Relaxed structures: Fm-3m NbN(100) on Im-3m W(110)

5 cells of NbN(100) on 7 of W(110), with [001] along [1-10]; the film is strained by +1.4% and +0.4% in the plane and −0.1% along its normal. The learned potential PET-MAD placed the film on the substrate, for up to three pairs of terminations. DFT then relaxed up to 6 Å on each side of the interface, with the rest of the substrate held and the rest of the film rigid, and the same atoms of each slab alone.

The interface (30 N, 30 Nb and 42 W atoms), relaxed in r2SCAN+rVV10:
102
Lattice="-3.6475 2.5792 0 -8.2069 -7.7376 0 0 0 38.4" pbc="T T F"
W -10.03 -6.445 6.86
W -7.294 -6.445 6.86
W -8.206 -3.866 6.86
W -5.47 -3.866 6.86
W -6.382 -1.287 6.86
W -3.647 -1.287 6.86
W -4.559 1.292 6.86
W -8.206 -7.736 9.011
W -9.118 -5.157 9.011
W -6.382 -5.157 9.011
W -7.294 -2.578 9.011
W -4.558 -2.578 9.011
W -5.47 0.001 9.011
W -2.734 0.001 9.011
W -7.295 -6.448 11.239
W -8.207 -3.869 11.239
W -5.471 -3.869 11.239
W -6.383 -1.29 11.239
W -3.648 -1.29 11.239
W -4.559 1.29 11.239
W -1.824 1.29 11.239
W -4.564 -2.584 13.428
W -5.461 0.015 13.438
W -8.194 -7.716 13.527
W -9.126 -5.165 13.537
W -6.402 -5.182 13.506
W -7.315 -2.603 13.456
W -2.717 0.029 13.472
W -5.501 -3.904 15.648
W -6.392 -1.3 15.556
W -3.626 -1.257 15.586
W -4.546 1.315 15.708
W -8.221 -3.881 15.8
W -10.028 -6.436 15.86
W -7.3 -6.447 15.913
W -4.542 -2.551 17.64
W -7.227 -2.475 17.835
W -5.514 -0.057 17.756
W -2.817 -0.107 17.911
W -6.293 -5.015 18.109
W -3.74 2.467 18.213
W -9.104 -5.117 18.273
Nb -4.741 -2.748 20.145
Nb -7.224 -6.303 20.346
Nb -7.799 -3.258 20.306
Nb -5.186 0.466 20.287
Nb -2.157 0.853 20.317
N -9.08 -5.073 20.435
N -3.918 2.224 20.434
N -5.951 -4.529 20.467
N -6.505 -1.422 20.658
N -3.447 -0.952 20.662
N -7.283 -6.223 22.575
N -7.712 -3.302 22.581
N -4.763 -2.72 22.61
N -5.194 0.389 22.644
N -2.121 0.812 22.605
Nb -9.163 -5.012 22.715
Nb -6.576 -1.367 22.716
Nb -5.842 -4.587 22.763
Nb -3.43 -1.06 22.759
Nb -3.819 2.224 22.754
Nb -7.107 -6.444 24.825
N -8.795 -5.197 24.84
Nb -7.943 -3.231 24.776
Nb -5.478 0.337 24.849
Nb -2.167 1.097 24.805
N -6.04 -4.436 24.897
Nb -4.518 -2.756 24.854
N -6.445 -1.634 24.881
N -3.49 -0.747 24.896
N -0.466 -0.389 24.866
N -7.26 -6.319 27.007
Nb -9.083 -5.029 27.007
Nb -5.983 -4.514 27.007
N -7.807 -3.224 27.007
N -4.706 -2.708 27.007
Nb -6.53 -1.419 27.007
Nb -3.43 -0.903 27.007
N -5.254 0.387 27.007
N -2.153 0.903 27.007
Nb -3.977 2.192 27.007
N -9.081 -5.027 29.167
N -5.98 -4.511 29.167
N -6.528 -1.416 29.167
N -3.427 -0.9 29.167
N -3.974 2.195 29.167
Nb -7.257 -6.318 29.341
Nb -7.804 -3.223 29.341
Nb -4.704 -2.707 29.341
Nb -5.251 0.388 29.341
Nb -2.15 0.904 29.341
Nb -9.077 -5.028 31.263
Nb -5.976 -4.512 31.263
Nb -6.523 -1.417 31.263
Nb -3.423 -0.902 31.263
Nb -3.97 2.193 31.263
N -7.251 -6.317 31.533
N -7.798 -3.222 31.533
N -4.697 -2.706 31.533
N -5.245 0.389 31.533
N -2.144 0.905 31.533

The strained slab of Fm-3m NbN(100) alone (30 N and 30 Nb atoms), relaxed in r2SCAN+rVV10:
60
Lattice="-3.6475 2.5792 0 -8.2069 -7.7376 0 0 0 25.6" pbc="T T F"
N -9.097 -5.074 7.058
N -3.378 -0.868 7.073
N -4.009 2.202 7.147
N -6.541 -1.438 7.249
N -6.014 -4.476 7.268
Nb -2.19 0.934 7.438
Nb -7.25 -6.37 7.457
Nb -7.926 -3.309 7.465
Nb -4.613 -2.586 7.475
Nb -5.203 0.391 7.479
Nb -9.204 -5.04 9.404
Nb -3.512 -0.912 9.413
Nb -3.901 2.203 9.437
N -7.316 -6.214 9.512
Nb -5.854 -4.512 9.484
N -7.765 -3.342 9.518
Nb -6.716 -1.391 9.514
N -5.323 0.424 9.533
N -2.129 0.813 9.507
N -4.858 -2.607 9.554
N -9.132 -5.008 11.646
N -3.43 -1.027 11.644
N -0.46 -0.179 11.633
Nb -7.253 -6.324 11.722
N -6.192 -4.464 11.658
Nb -7.927 -3.05 11.713
Nb -4.697 -2.905 11.736
N -6.389 -1.401 11.687
Nb -5.076 0.462 11.729
Nb -2.403 0.957 11.747
N -7.274 -6.33 13.862
Nb -9.098 -5.04 13.862
Nb -5.998 -4.525 13.862
N -7.821 -3.235 13.862
N -4.721 -2.719 13.862
Nb -6.545 -1.429 13.862
Nb -3.444 -0.914 13.862
N -5.268 0.376 13.862
N -2.168 0.892 13.862
Nb -3.992 2.181 13.862
N -9.095 -5.038 16.021
N -5.995 -4.522 16.021
N -6.542 -1.427 16.021
N -3.442 -0.911 16.021
N -3.989 2.184 16.021
Nb -7.272 -6.329 16.195
Nb -7.819 -3.234 16.195
Nb -4.718 -2.718 16.195
Nb -5.265 0.377 16.195
Nb -2.165 0.893 16.195
Nb -9.091 -5.039 18.117
Nb -5.991 -4.523 18.117
Nb -6.538 -1.428 18.117
Nb -3.438 -0.913 18.117
Nb -3.985 2.182 18.117
N -7.265 -6.328 18.387
N -7.812 -3.233 18.387
N -4.712 -2.717 18.387
N -5.259 0.378 18.387
N -2.159 0.894 18.387
